Relaxed structures from a DFT study of these cases:
- an antiparallel bilayer of MoSe2 on WSe2 in AbA BaB stacking; sites lettered from the bottom, anions in capitals, strained to a common lattice
- an antiparallel bilayer of MoSe2 on WSe2 in AbA CbC stacking; sites lettered from the bottom, anions in capitals, strained to a common lattice
- an antiparallel bilayer of MoSe2 on WSe2 midway between AbA BaB and AbA CbC stacking; sites lettered from the bottom, anions in capitals, strained to a common lattice

They can include metastable forms, forms that only their symmetry keeps from distorting, and reference structures, such as a clean host or a free molecule. Many lattices were held, and may come from another functional.

A free-standing sheet (1 Mo, 4 Se and 1 W atoms), relaxed in r2SCAN+rVV10:
6
Lattice="2.8602 -1.6514 0 2.8602 1.6514 0 0 0 24" pbc="T T F"
Se 0 0 7.04
W 1.907 0 8.707
Se 0 0 10.376
Se 1.907 0 13.637
Mo 0 0 15.299
Se 1.907 0 16.96

A free-standing sheet (1 Mo, 4 Se and 1 W atoms), relaxed in r2SCAN+rVV10:
6
Lattice="2.8602 -1.6514 0 2.8602 1.6514 0 0 0 24" pbc="T T F"
Se 0 0 6.99
W 1.907 0 8.658
Se 0 0 10.325
Se 3.814 0 13.688
Mo 1.907 0 15.349
Se 3.814 0 17.01

A free-standing sheet (1 Mo, 4 Se and 1 W atoms), relaxed in r2SCAN+rVV10 with the layers' lateral shift held:
6
Lattice="2.8602 -1.6514 0 2.8602 1.6514 0 0 0 24" pbc="T T F"
Se 5.72 0 6.971
W 1.907 0 8.638
Se 0.001 0 10.306
Se 2.86 0 13.707
Mo 0.953 0 15.368
Se 2.861 0 17.029

A free-standing sheet (1 Mo, 4 Se and 1 W atoms), relaxed in rev-vdW-DF2:
6
Lattice="2.8548 -1.6482 0 2.8548 1.6482 0 0 0 24" pbc="T T F"
Se 0 0 7.048
W 1.903 0 8.735
Se 0 0 10.425
Se 1.903 0 13.595
Mo 0 0 15.275
Se 1.903 0 16.952

A free-standing sheet (1 Mo, 4 Se and 1 W atoms), relaxed in rev-vdW-DF2:
6
Lattice="2.8548 -1.6482 0 2.8548 1.6482 0 0 0 24" pbc="T T F"
Se 0 0 6.998
W 1.903 0 8.686
Se 0 0 10.374
Se 3.806 0 13.645
Mo 1.903 0 15.324
Se 3.806 0 17.001

A free-standing sheet (1 Mo, 4 Se and 1 W atoms), relaxed in rev-vdW-DF2 with the layers' lateral shift held:
6
Lattice="2.8548 -1.6482 0 2.8548 1.6482 0 0 0 24" pbc="T T F"
Se 5.709 0 6.975
W 1.904 0 8.662
Se 0.001 0 10.351
Se 2.854 0 13.668
Mo 0.951 0 15.347
Se 2.856 0 17.025

A free-standing sheet (1 Mo, 4 Se and 1 W atoms), relaxed in LDA:
6
Lattice="2.8132 -1.6242 0 2.8132 1.6242 0 0 0 24" pbc="T T F"
Se 0 0 7.137
W 1.875 0 8.808
Se 0 0 10.484
Se 1.875 0 13.539
Mo 0 0 15.203
Se 1.875 0 16.863

A free-standing sheet (1 Mo, 4 Se and 1 W atoms), relaxed in LDA:
6
Lattice="2.8132 -1.6242 0 2.8132 1.6242 0 0 0 24" pbc="T T F"
Se 0 0 7.063
W 1.875 0 8.735
Se 0 0 10.409
Se 3.751 0 13.615
Mo 1.875 0 15.276
Se 3.751 0 16.937

A free-standing sheet (1 Mo, 4 Se and 1 W atoms), relaxed in LDA with the layers' lateral shift held:
6
Lattice="2.8132 -1.6242 0 2.8132 1.6242 0 0 0 24" pbc="T T F"
Se 5.625 0 7.043
W 1.876 0 8.715
Se 0.001 0 10.389
Se 2.812 0 13.634
Mo 0.937 0 15.297
Se 2.815 0 16.957
